Relaxed structures: I4/mcm Mo2B(101) on F-43m ZnS(110)

2 cells of Mo2B(101) on 2 of ZnS(110), with [010] along [001]; the film is strained by +4.1% and −2.9% in the plane and −0.3% along its normal. The learned potential PET-MAD placed the film on the substrate, for up to three pairs of terminations. DFT then relaxed up to 6 Å on each side of the interface, with the rest of the substrate held and the rest of the film rigid, and the same atoms of each slab alone.

The strained slab of I4/mcm Mo2B(101) alone (14 B and 28 Mo atoms), relaxed in r2SCAN+rVV10:
42
Lattice="0 5.3705 0 -7.595 0 0 0 0 24" pbc="T T F"
Mo -6.139 0.394 6.501
Mo -2.342 3.079 6.501
B -0.222 2.068 6.74
B -4.019 4.754 6.74
Mo -1.639 0.29 6.99
Mo -5.436 2.975 6.99
Mo -3.861 1.223 8.085
Mo -0.063 3.909 8.086
B -1.486 2.085 8.342
B -5.283 4.77 8.342
Mo -6.948 1.157 8.724
Mo -3.151 3.842 8.724
Mo -1.659 0.332 9.912
Mo -5.457 3.017 9.912
B -3.257 2.083 10.237
B -7.055 4.769 10.237
Mo -4.776 0.313 10.477
Mo -0.978 2.998 10.477
Mo -7.064 1.189 11.711
Mo -3.267 3.874 11.711
B -4.819 2.099 12.003
B -1.022 4.784 12.003
Mo -2.57 1.186 12.289
Mo -6.367 3.872 12.289
Mo -4.872 0.288 13.51
Mo -1.074 2.974 13.51
B -6.35 2.076 13.723
B -2.553 4.762 13.723
Mo -0.373 0.343 14.096
Mo -4.171 3.028 14.096
Mo -2.771 1.129 15.269
Mo -6.569 3.814 15.269
B -0.642 2.063 15.687
B -4.439 4.748 15.687
Mo -5.829 1.232 15.885
Mo -2.032 3.917 15.885
Mo -0.47 0.259 17.044
Mo -4.268 2.945 17.044
B -1.874 2.06 17.218
B -5.671 4.745 17.218
Mo -3.579 0.417 17.5
Mo -7.377 3.102 17.5
